Relaxed surfaces of Ga2AsP (P-4m2)

Miller indices refer to the conventional cell with roughly a = 3.9 Å, c = 5.5 Å. A slab's termination, or an adsorbate's site, needn't be the most stable one. Unless it was free, the lattice is the bulk crystal's, which may come from another functional.

A (100) slab (4 As, 8 Ga and 4 P atoms), relaxed in r2SCAN+rVV10 with the first 8 atoms held:
16
Lattice="3.9161 0 0 0 5.5414 0 0 0 27.6463" pbc="T T F"
P 1.958 2.771 10.886
Ga 0 4.109 10.886
As 0 0 12.844
Ga 1.958 1.432 12.844
P 1.958 2.771 14.802
Ga 0 4.109 14.802
As 0 0 16.76
Ga 1.958 1.432 16.76
P 1.958 2.612 6.812
Ga 0 3.746 7.355
As 0 0.026 8.918
Ga 1.958 1.462 8.886
P 1.958 2.808 18.695
Ga 0 4.157 18.804
Ga 1.958 1.044 20.214
As 0 5.401 20.94

A (112) slab (7 As, 14 Ga and 7 P atoms), relaxed in r2SCAN+rVV10:
28
Lattice="5.5382 0 0 0 7.8344 0 0 0 25.7582" pbc="T T F"
As 0.111 3.954 6.715
P 0.058 7.798 6.849
Ga 4.518 1.94 7.405
Ga 4.417 5.891 7.447
Ga 1.266 3.961 8.899
Ga 1.31 7.795 8.861
As 2.679 1.973 8.952
P 2.676 5.866 8.991
As 5.486 0.01 10.907
P 5.47 3.915 10.893
Ga 4.092 5.848 10.912
Ga 4.073 1.994 10.963
Ga 1.301 3.885 12.832
Ga 1.301 0.044 12.926
P 2.689 1.964 12.879
As 2.685 5.881 12.879
Ga 4.073 1.934 14.795
Ga 4.092 5.915 14.847
P 5.47 0.013 14.866
As 5.486 3.918 14.851
As 2.679 1.956 16.806
P 2.676 5.897 16.767
Ga 1.31 3.968 16.897
Ga 1.266 7.802 16.859
Ga 4.417 5.872 18.311
Ga 4.518 1.988 18.354
P 0.058 3.964 18.909
As 0.111 7.809 19.044

A (113) slab (14 As, 28 Ga and 14 P atoms), relaxed in r2SCAN+rVV10:
56
Lattice="5.5382 0 0 0 19.9718 0 0 0 24.6964" pbc="T T F"
As 4.846 19.352 7.245
P 3.077 13.68 7.467
P 5.446 3.656 7.586
Ga 4.253 1.674 7.951
Ga 2.209 11.519 8.112
As 5.438 7.786 8.177
Ga 2.07 15.579 8.294
Ga 4.383 5.603 8.44
As 3.012 17.972 8.463
Ga 3.93 9.677 8.863
Ga 1.135 19.529 8.993
P 0.077 11.427 9.206
P 2.483 1.476 9.418
Ga 4.397 13.436 9.415
Ga 1.184 3.439 9.578
As 0.159 15.505 9.864
As 2.539 5.42 9.99
Ga 1.094 7.417 10.334
Ga 4.217 17.389 10.523
P 2.622 9.188 10.819
P 0 19.23 11.02
Ga 1.301 11.096 11.198
Ga 4.029 1.109 11.26
As 2.834 13.059 11.381
As 5.376 3.099 11.58
Ga 1.467 14.995 11.871
Ga 3.958 5.073 11.994
P 5.394 6.916 12.348
P 2.805 16.902 12.348
Ga 3.958 8.759 12.703
Ga 1.467 18.809 12.825
As 5.376 10.733 13.117
As 2.834 0.773 13.316
Ga 4.029 12.723 13.436
Ga 1.301 2.736 13.499
P 0 14.574 13.676
P 2.622 4.644 13.878
Ga 4.217 16.415 14.173
Ga 1.094 6.415 14.362
As 2.539 8.412 14.707
As 0.159 18.299 14.832
Ga 1.184 10.393 15.119
Ga 4.397 0.397 15.282
P 2.483 12.356 15.279
P 0.077 2.406 15.491
Ga 1.135 14.275 15.704
Ga 3.93 4.155 15.833
As 3.012 15.832 16.233
Ga 4.383 8.229 16.257
Ga 2.07 18.225 16.402
As 5.438 6.046 16.52
Ga 2.209 2.313 16.584
Ga 4.253 12.159 16.746
P 5.446 10.176 17.11
P 3.077 0.152 17.23
As 4.846 14.453 17.452

A (210) slab (14 As, 28 Ga and 14 P atoms), relaxed in r2SCAN+rVV10:
56
Lattice="8.7566 0 0 0 11.0828 0 0 0 26.1993" pbc="T T F"
P 6.647 7.776 7.104
As 8.29 6.08 7.506
As 8.609 0.079 7.558
Ga 2.026 10.236 7.662
Ga 3.628 0.921 8.219
Ga 4.747 7.223 8.255
P 2.51 2.885 8.537
P 2.676 8.234 8.719
Ga 7.219 9.515 8.665
Ga 7.242 4.582 9.058
Ga 0.814 1.447 9.406
Ga 0.785 6.925 9.516
As 5.371 10.98 9.525
As 5.127 5.417 9.749
P 7.88 2.793 10.431
Ga 3.353 3.882 10.453
Ga 3.556 9.621 10.522
P 7.933 8.31 10.563
As 1.739 0.008 11.283
Ga 6.11 1.418 11.274
As 1.725 5.495 11.28
Ga 6.157 6.976 11.404
P 4.355 2.702 12.217
Ga 8.746 4.109 12.232
P 4.376 8.271 12.268
Ga 0.062 9.64 12.266
As 7.019 11.073 13.046
Ga 2.639 1.345 13.111
Ga 2.615 6.886 13.088
As 6.992 5.532 13.153
P 0.878 2.73 13.931
Ga 5.192 4.098 13.933
P 0.899 8.243 13.982
Ga 5.265 9.65 13.967
Ga 7.854 1.435 14.795
As 3.515 5.549 14.916
Ga 7.9 6.96 14.925
As 3.529 11.037 14.919
P 6.077 2.769 15.637
Ga 1.698 4.079 15.677
Ga 1.901 9.423 15.747
P 6.13 8.334 15.768
As 0.127 10.959 16.451
Ga 4.469 1.384 16.683
As 8.64 5.439 16.675
Ga 4.44 6.988 16.793
Ga 6.768 10.123 17.141
P 2.578 2.693 17.48
Ga 6.792 3.973 17.534
P 2.744 8.426 17.662
Ga 0.507 1.681 17.944
Ga 1.626 6.462 17.98
Ga 3.227 4.694 18.537
As 5.402 5.621 18.642
As 5.721 0.538 18.694
P 7.363 2.234 19.096
